Relaxed structures: F-43m GaAs(110) on Im-3 IrP3(110)

2 cells of GaAs(110) on 1 of IrP3(110), with [1-12] along [1-1-1]; the film is strained by +0.4% and +0.4% in the plane and −0.1% along its normal. The learned potential PET-MAD placed the film on the substrate, for up to three pairs of terminations. DFT then relaxed up to 6 Å on each side of the interface, with the rest of the substrate held and the rest of the film rigid, and the same atoms of each slab alone.

The interface (24 As, 24 Ga, 16 Ir and 48 P atoms), relaxed in r2SCAN+rVV10:
112
Lattice="6.9451 0 0 -2.315 6.5479 0 0 0 60.48" pbc="T T F"
Ir 3.526 0.059 7.543
P 2.428 1.898 8.082
P 4.025 3.401 8.156
P 0.107 4.897 8.474
P 4.697 0.246 9.359
P 5.781 2.177 9.351
P -1.263 5.834 10.012
Ir 1.156 1.664 10.069
P 1.376 3.976 10.148
Ir 3.528 4.891 10.11
P 3.256 1.212 10.966
P 4.554 3.036 11.018
P 0.049 4.879 11.706
P 0.033 1.418 12.135
P 3.316 6.042 12.137
Ir 3.473 0 12.946
Ir -1.157 3.274 12.946
P 1.318 0.499 13.735
P 4.599 5.139 13.735
P 4.599 1.659 14.167
P 0.031 3.523 14.956
P 1.318 5.344 14.956
P 3.312 2.569 15.744
P 5.949 0.705 15.82
Ir 1.157 1.637 15.782
Ir 3.473 4.911 15.782
P -1.318 4.478 16.608
P -0.031 6.298 16.608
P 4.661 1.615 17.397
P 0.997 2.775 17.829
P 2.346 4.683 17.829
Ir 3.473 0 18.617
Ir -1.157 3.274 18.617
P 2.284 1.865 19.406
P 3.633 3.773 19.406
P -0.031 4.933 19.838
P 4.661 0.249 20.626
P 5.949 2.07 20.626
P -1.318 5.843 21.415
Ir 1.157 1.637 21.452
P 1.318 3.979 21.49
Ir 3.473 4.911 21.452
P 3.312 1.204 22.279
P 4.599 3.025 22.279
P 0.031 4.889 23.067
P 0.031 1.409 23.499
P 3.312 6.049 23.499
Ir 5.788 3.271 24.301
Ir 1.162 6.545 24.283
P 1.318 0.504 25.077
P 4.594 5.145 25.102
P 4.599 1.657 25.53
P 0.045 3.493 26.302
P 1.339 5.319 26.266
Ir 1.172 1.626 27.126
P 3.318 2.593 27.104
P 5.943 0.724 27.218
Ir 3.452 4.913 27.154
P -0.04 6.265 27.769
P -1.3 4.457 27.906
P 4.687 1.729 28.751
P 1.058 2.567 29.308
P 2.405 4.526 29.28
Ir -0.994 3.431 30.003
Ga 0.388 5.594 29.975
As 4.022 4.797 30.828
As 1.971 1.166 30.975
Ga 4.311 1.914 31.179
As 0.118 3.744 32.498
Ga 2.494 4.539 32.73
As 5.077 0.465 32.943
Ga 0.416 1.368 32.924
As 3.711 3.789 34.744
Ga -0.883 4.56 34.664
As 1.551 0.464 34.835
Ga 3.813 1.361 34.808
As 4.93 0.498 36.758
Ga 0.296 1.319 36.758
As 0.299 3.772 36.758
Ga 2.611 4.593 36.758
As 1.457 0.498 38.753
Ga 3.768 1.319 38.753
As 3.772 3.772 38.753
Ga -0.862 4.593 38.753
As 4.93 0.498 40.748
Ga 0.296 1.319 40.748
As 0.299 3.772 40.748
Ga 2.611 4.593 40.748
As 1.457 0.498 42.742
Ga 3.768 1.319 42.742
As 3.772 3.772 42.742
Ga -0.862 4.593 42.742
As 4.93 0.498 44.737
Ga 0.296 1.319 44.737
As 0.299 3.772 44.737
Ga 2.611 4.593 44.737
As 1.457 0.498 46.732
Ga 3.768 1.319 46.732
As 3.772 3.772 46.732
Ga -0.862 4.593 46.732
As 4.909 0.512 48.741
Ga 0.284 1.327 48.711
As 0.279 3.786 48.741
Ga 2.599 4.601 48.711
As 1.465 0.492 50.704
As 3.78 3.766 50.704
Ga 3.78 1.312 50.803
Ga -0.85 4.585 50.803
Ga -0.041 1.55 52.275
Ga 2.274 4.824 52.275
As 4.778 0.599 52.949
As 0.148 3.873 52.949

The strained slab of F-43m GaAs(110) alone (24 As and 24 Ga atoms), relaxed in r2SCAN+rVV10:
48
Lattice="6.9451 0 0 -2.315 6.5479 0 0 0 35.84" pbc="T T F"
As 1.277 0.705 6.717
As 3.592 3.978 6.717
Ga 3.403 1.655 7.39
Ga -1.227 4.929 7.389
Ga 0.28 1.416 8.862
Ga 2.595 4.691 8.863
As 4.91 0.598 8.96
As 0.279 3.871 8.959
As 1.411 0.615 10.923
As 3.726 3.89 10.924
Ga 3.731 1.431 10.954
Ga -0.899 4.704 10.954
As 4.903 0.604 12.932
Ga 0.269 1.424 12.933
As 0.273 3.878 12.932
Ga 2.584 4.698 12.933
As 1.43 0.604 14.927
Ga 3.741 1.424 14.928
As 3.745 3.878 14.927
Ga -0.889 4.698 14.928
As 4.903 0.604 16.922
Ga 0.269 1.424 16.922
As 0.273 3.878 16.922
Ga 2.584 4.698 16.922
As 1.43 0.604 18.917
Ga 3.741 1.424 18.917
As 3.745 3.878 18.917
Ga -0.889 4.698 18.917
As 4.903 0.604 20.912
Ga 0.269 1.424 20.912
As 0.273 3.878 20.912
Ga 2.584 4.698 20.912
As 1.43 0.604 22.907
Ga 3.741 1.424 22.907
As 3.745 3.878 22.907
Ga -0.889 4.698 22.907
As 4.883 0.618 24.916
Ga 0.257 1.433 24.885
As 0.252 3.892 24.916
Ga 2.572 4.707 24.885
As 1.439 0.597 26.879
As 3.754 3.871 26.879
Ga 3.753 1.417 26.977
Ga -0.877 4.691 26.977
Ga -0.068 1.655 28.45
Ga 2.247 4.929 28.45
As 4.751 0.704 29.123
As 0.121 3.978 29.123
